Relaxed crystal structures

Sr2MgZr3O9 (P4/mmm), relaxed in r2SCAN+rVV10:
{"group": "P4/mmm", "cell": {"a": 4.119, "c": 12.344}, "sites": [["Sr", "2g", 0, 0, 0.3316], ["Mg", "1a", 0, 0, 0], ["Zr", "1d", 0.5, 0.5, 0.5], ["Zr", "2h", 0.5, 0.5, 0.1633], ["O", "1c", 0.5, 0.5, 0], ["O", "2e", 0, 0.5, 0.5], ["O", "2h", 0.5, 0.5, 0.332], ["O", "4i", 0, 0.5, 0.1618]]}
